Relaxed structures: Cr4TiSe8

In Cr4TiSe8, one Se atom in 16 (4-fold site) was replaced by As, Te or Bi. All runs used one cell of 26 atoms, in which the atoms and the lattice relaxed.

Cr4TiSe8 (P-3m1), spin-polarized, relaxed in r2SCAN:
{"group": "P-3m1", "cell": {"a": 7.227, "c": 5.969}, "sites": [["Cr", "1a", 0, 0, 0], ["Cr", "3f", 0, 0.5, 0.5], ["Se", "2d", "1/3", "2/3", 0.275], ["Se", "6i", 0.1675, 0.335, 0.7504], ["Ti", "1b", 0, 0, 0.5]]}

Cr4TiSe8 (P-3m1), spin-polarized, relaxed in HSE06:
{"group": "P-3m1", "cell": {"a": 7.225, "c": 6.027}, "sites": [["Cr", "1a", 0, 0, 0], ["Cr", "3f", 0, 0.5, 0.5], ["Se", "2d", "1/3", "2/3", 0.2788], ["Se", "6i", 0.1663, 0.3327, 0.7475], ["Ti", "1b", 0, 0, 0.5]]}

As substituting for Se (4-fold site) in Cr4TiSe8 (P-3m1), 1 in 16, spin-polarized, relaxed in r2SCAN:
26
Lattice="7.2286 -0.0091 -0.0094 -3.6222 6.2556 0.0094 -0.0152 0.0088 11.8425" pbc="T T T"
Se 5.388 1.054 1.433
Se 1.805 1.029 1.517
Se 3.618 4.169 1.517
Se -0.019 4.175 1.636
Ti 7.091 0.07 2.923
Cr 1.793 3.129 2.963
Cr -1.811 3.163 3.024
Cr -0.039 6.233 3.024
Se 3.591 2.091 4.323
Se 0.002 2.107 4.479
As -1.797 5.202 4.457
Se 1.783 5.191 4.479
Cr -3.56 6.22 5.886
Se 1.824 1.039 7.381
Se 5.416 1.037 7.367
Se 3.619 4.147 7.381
Se -0.028 4.18 7.51
Ti 7.207 0.003 8.849
Cr -1.814 3.125 8.873
Cr 1.796 3.127 8.857
Cr -0.007 6.255 8.873
Se 3.602 2.085 10.207
Se 0.002 2.102 10.365
Se -1.805 5.207 10.361
Se 1.786 5.194 10.365
Cr -3.618 6.253 11.842

As substituting for Se (4-fold site) in Cr4TiSe8 (P-3m1), 1 in 16, spin-polarized, relaxed in PBEsol:
26
Lattice="7.0446 -0.018 -0.0134 -3.5379 6.0918 0.0134 -0.0221 0.0127 11.3321" pbc="T T T"
Cr 7.029 -0.009 -0.01
Se 1.831 1.014 1.356
Se 5.239 1.024 1.399
Se 0.017 4.039 1.445
Se 3.544 3.981 1.356
Cr 1.771 3.027 2.822
Cr -1.725 3.139 2.893
Cr -0.075 5.998 2.893
Ti -3.533 6.089 2.861
Se 3.541 2.005 4.168
Se 0.016 2.098 4.33
Se 1.698 5.011 4.33
As -1.707 5.035 4.433
Cr -3.527 6.085 5.664
Se 5.206 1.043 6.973
Se 1.794 1.068 6.995
Se 3.478 3.986 6.995
Se -0.078 4.094 7.086
Cr 3.494 0.014 8.469
Ti 7.013 0 8.465
Cr 5.242 3.041 8.469
Cr 1.707 3.064 8.484
Se 3.474 2.043 9.839
Se -0.044 2.111 9.98
Se -1.752 5.061 9.976
Se 1.657 5.056 9.98

As substituting for Se (4-fold site) in Cr4TiSe8 (P-3m1), 1 in 16, spin-polarized, relaxed in HSE06:
26
Lattice="7.2446 -0.012 -0.0157 -3.6327 6.268 0.0157 -0.0255 0.0147 11.957" pbc="T T T"
Se 5.392 1.058 1.413
Se 1.77 1.015 1.582
Se 3.618 4.215 1.582
Se -0.033 4.19 1.687
Ti 7.012 0.122 2.922
Cr 1.783 3.141 2.997
Cr -1.826 3.165 3.06
Cr -0.042 6.255 3.06
Se 3.587 2.1 4.342
Se -0.002 2.098 4.512
As -1.809 5.215 4.465
Se 1.794 5.209 4.512
Cr -3.56 6.226 5.94
Se 5.44 1.03 7.449
Se 1.816 1.025 7.471
Se 3.632 4.17 7.471
Se -0.025 4.185 7.616
Ti 7.209 0.008 8.922
Cr 1.803 3.13 8.939
Cr -1.819 3.131 8.965
Cr -0.009 6.266 8.965
Se 3.61 2.086 10.28
Se 0.01 2.086 10.449
Se -1.823 5.223 10.445
Se 1.811 5.204 10.449
Cr -3.608 6.254 11.958

Te substituting for Se (4-fold site) in Cr4TiSe8 (P-3m1), 1 in 16, spin-polarized, relaxed in r2SCAN:
26
Lattice="7.2774 -0.0134 -0.0604 -3.6503 6.2957 0.0604 -0.0967 0.0558 12.0253" pbc="T T T"
Se 5.44 1.047 1.359
Se 1.807 1.029 1.521
Se 3.64 4.203 1.521
Se -0.016 4.197 1.661
Cr 3.682 0.008 2.919
Ti 7.146 0.062 2.9
Cr 5.461 3.089 2.919
Cr 1.817 3.139 2.961
Se 3.639 2.087 4.281
Se 0.002 2.104 4.489
Se 1.806 5.229 4.489
Te -1.743 5.195 4.692
Cr 7.169 0.049 5.986
Se 1.72 1.113 7.547
Se 5.346 1.101 7.492
Se 3.523 4.236 7.547
Se -0.104 4.248 7.739
Ti 7.17 0.049 8.965
Cr 3.547 0.052 9.008
Cr 1.723 3.194 9.049
Cr 5.355 3.185 9.008
Se 3.551 2.138 10.355
Se -0.085 2.151 10.537
Se 1.722 5.28 10.537
Se -1.908 5.29 10.559
Cr -3.708 6.329 12.059

Te substituting for Se (4-fold site) in Cr4TiSe8 (P-3m1), 1 in 16, spin-polarized, relaxed in PBEsol:
26
Lattice="7.1157 -0.0266 -0.0504 -3.5809 6.1491 0.0504 -0.0828 0.0478 11.4521" pbc="T T T"
Se 5.273 1.037 1.193
Se 1.808 1.029 1.393
Se 3.547 4.043 1.393
Se -0.043 4.107 1.519
Cr 3.655 0.04 2.773
Ti 6.974 0.055 2.769
Cr 5.328 2.937 2.773
Cr 1.754 3.069 2.826
Se 3.53 2.044 4.182
Se -0.013 2.106 4.35
Se 1.705 5.081 4.35
Te -1.696 5.061 4.473
Cr 7.027 0.024 5.725
Se 1.746 1.095 7.121
Se 5.203 1.078 7.078
Se 3.459 4.063 7.121
Se -0.1 4.139 7.282
Cr 3.49 0.035 8.585
Ti 7.035 0.02 8.559
Cr 1.693 3.104 8.611
Cr 5.249 3.082 8.585
Se 3.475 2.075 9.948
Se -0.07 2.149 10.101
Se -1.816 5.13 10.119
Se 1.639 5.109 10.101
Cr -3.623 6.173 11.473

Te substituting for Se (4-fold site) in Cr4TiSe8 (P-3m1), 1 in 16, spin-polarized, relaxed in HSE06:
26
Lattice="7.272 -0.0101 -0.0639 -3.6447 6.2927 0.0639 -0.1013 0.0585 12.1325" pbc="T T T"
Se 5.454 1.039 1.391
Se 1.794 1.027 1.548
Se 3.634 4.215 1.548
Se -0.016 4.198 1.701
Cr 3.669 0.011 2.948
Ti 7.155 0.057 2.925
Cr 5.452 3.1 2.948
Cr 1.814 3.141 2.994
Se 3.638 2.088 4.297
Se 0 2.088 4.512
Se 1.819 5.238 4.512
Te -1.744 5.195 4.726
Cr 7.162 0.054 6.032
Se 1.701 1.109 7.627
Se 5.35 1.1 7.574
Se 3.517 4.255 7.627
Se -0.108 4.251 7.827
Ti 7.161 0.054 9.042
Cr 3.538 0.056 9.084
Cr 1.717 3.197 9.129
Cr 5.348 3.19 9.084
Se 3.546 2.141 10.423
Se -0.088 2.136 10.613
Se -1.92 5.297 10.637
Se 1.733 5.291 10.613
Cr -3.706 6.328 12.173

Bi substituting for Se (4-fold site) in Cr4TiSe8 (P-3m1), 1 in 16, spin-polarized, relaxed in r2SCAN:
26
Lattice="7.3108 -0.0525 -0.127 -3.7009 6.305 0.127 -0.2042 0.1179 11.9172" pbc="T T T"
Se 5.445 1.024 1.234
Se 1.788 0.994 1.554
Se 3.643 4.207 1.554
Se -0.044 4.194 1.656
Cr 3.747 0.006 2.819
Ti 7.09 0.075 2.798
Cr 5.479 3.005 2.819
Cr 1.8 3.129 2.942
Se 3.637 2.069 4.253
Se -0.02 2.119 4.471
Se 1.765 5.21 4.471
Bi -1.72 5.161 4.862
Cr 7.128 0.053 5.887
Se 5.264 1.129 7.366
Se 1.637 1.16 7.451
Se 3.424 4.255 7.451
Se -0.269 4.324 7.634
Ti 7.097 0.071 8.813
Cr 3.459 0.097 8.886
Cr 1.617 3.235 8.934
Cr 5.255 3.208 8.886
Se 3.446 2.179 10.235
Se -0.182 2.219 10.445
Se 1.597 5.3 10.445
Se -2.038 5.345 10.515
Cr -3.852 6.392 11.992

Bi substituting for Se (4-fold site) in Cr4TiSe8 (P-3m1), 1 in 16, spin-polarized, relaxed in PBEsol:
26
Lattice="7.1466 -0.0656 -0.1 -3.6301 6.1563 0.1 -0.1641 0.0948 11.4488" pbc="T T T"
Se 5.29 1.006 1.081
Se 1.785 0.991 1.451
Se 3.551 4.05 1.451
Se -0.099 4.118 1.578
Cr 3.737 0.077 2.706
Ti 6.908 0.072 2.706
Cr 5.318 2.816 2.706
Cr 1.729 3.062 2.83
Se 3.518 2.029 4.178
Se -0.042 2.116 4.356
Se 1.663 5.069 4.356
Bi -1.684 5.033 4.596
Cr 6.986 0.027 5.688
Se 5.158 1.082 7.044
Se 1.683 1.116 7.101
Se 3.391 4.074 7.101
Se -0.225 4.19 7.272
Ti 6.998 0.02 8.503
Cr 3.431 0.062 8.558
Cr 1.617 3.127 8.582
Cr 5.178 3.088 8.558
Se 3.398 2.099 9.915
Se -0.139 2.188 10.094
Se 1.552 5.117 10.094
Se -1.921 5.169 10.155
Cr -3.73 6.214 11.499

Bi substituting for Se (4-fold site) in Cr4TiSe8 (P-3m1), 1 in 16, spin-polarized, relaxed in HSE06:
26
Lattice="7.3219 -0.0885 -0.1861 -3.7376 6.2967 0.1861 -0.2954 0.1706 12.2389" pbc="T T T"
Se 5.484 0.973 1.175
Se 1.763 0.973 1.609
Se 3.623 4.195 1.609
Se -0.052 4.169 1.713
Ti 7.051 0.068 2.728
Cr -1.841 3.085 3.027
Cr 1.784 3.109 3.006
Cr -0.008 6.26 3.027
Se 3.634 2.041 4.326
Se -0.014 2.09 4.529
Se 1.768 5.175 4.529
Bi -1.728 5.137 5.066
Cr 7.072 0.056 5.97
Se 5.17 1.154 7.607
Se 1.525 1.193 7.711
Se 3.314 4.291 7.711
Se -0.369 4.352 7.942
Ti 6.997 0.099 8.995
Cr 3.37 0.143 9.13
Cr 5.145 3.218 9.13
Cr 1.521 3.261 9.199
Se 3.352 2.203 10.495
Se -0.271 2.239 10.718
Se 1.509 5.324 10.718
Se -2.179 5.397 10.819
Cr -3.952 6.421 12.364
